Relaxed structures from a DFT study of the gas-phase ligand exchange Rh(CH2CHCH2)3 + Al(CH3)2Cl → Rh(CH2CHCH2)2Cl + Al(CH2CHCH2)(CH3)2

They can include metastable forms and fragments. Learned potentials proposed many of the starting structures.

The reactants' complex (1 Al, 11 C, 1 Cl, 21 H and 1 Rh atoms, singlet), relaxed in ωB97X-D3(BJ):
35
pbc="F F F"
Rh -0.072 -0.834 0.142
C -1.276 -2.53 -0.592
H -0.538 -3.261 -0.929
H -2.065 -2.925 0.055
C -1.547 -1.383 -1.36
H -2.492 -0.845 -1.241
C -0.497 -0.713 -2.029
H -0.739 0.211 -2.556
H 0.318 -1.299 -2.462
C 1.761 -2.03 -0.207
H 1.954 -2.498 0.76
H 1.789 -2.701 -1.07
C 2.027 -0.666 -0.406
H 2.176 -0.279 -1.418
C 1.779 0.266 0.632
H 1.962 1.322 0.43
H 1.967 -0.032 1.667
C -0.191 -1.646 2.192
H 0.74 -1.814 2.742
H -0.844 -2.515 2.099
C -0.727 -0.345 2.156
H -0.171 0.489 2.592
C -1.796 -0.051 1.278
H -2.559 -0.814 1.101
H -2.157 0.974 1.199
Al -0.323 1.809 -0.499
C -0.238 2.909 1.138
H 0.724 2.85 1.675
H -0.348 3.958 0.807
H -1.04 2.739 1.874
C 0.997 2.301 -1.882
H 0.726 3.32 -2.213
H 0.989 1.672 -2.786
H 2.04 2.359 -1.528
Cl -2.329 2.002 -1.359

An intermediate (1 Al, 11 C, 1 Cl, 21 H and 1 Rh atoms, singlet), relaxed in ωB97X-D3(BJ):
35
pbc="F F F"
Rh 1.225 -0.016 -0.568
C 1.25 0.824 1.591
H 1.661 0.026 2.214
H 1.922 1.66 1.382
C -0.107 1.082 1.681
H -0.461 2.024 1.24
C -1.125 0.273 2.292
H -1.913 0.89 2.753
H -0.745 -0.495 2.98
C 1.985 -1.244 -2.132
H 1.295 -2.092 -2.187
H 2.236 -0.791 -3.097
C 2.955 -1.182 -1.093
H 3.86 -0.583 -1.235
C 2.591 -1.571 0.204
H 3.263 -1.33 1.032
H 1.902 -2.402 0.369
C 0.013 1.095 -2.072
H -1.069 1.122 -1.93
H 0.368 0.652 -3.004
C 0.828 1.945 -1.326
H 0.379 2.625 -0.597
C 2.236 1.666 -1.277
H 2.745 1.405 -2.212
H 2.854 2.247 -0.584
Al -2.255 -0.645 0.862
C -3.105 0.701 -0.305
H -3.276 0.325 -1.329
H -2.543 1.648 -0.39
H -4.099 0.964 0.099
C -3.392 -2.061 1.607
H -3.905 -2.629 0.811
H -4.18 -1.648 2.262
H -2.817 -2.789 2.206
Cl -0.576 -1.696 -0.248
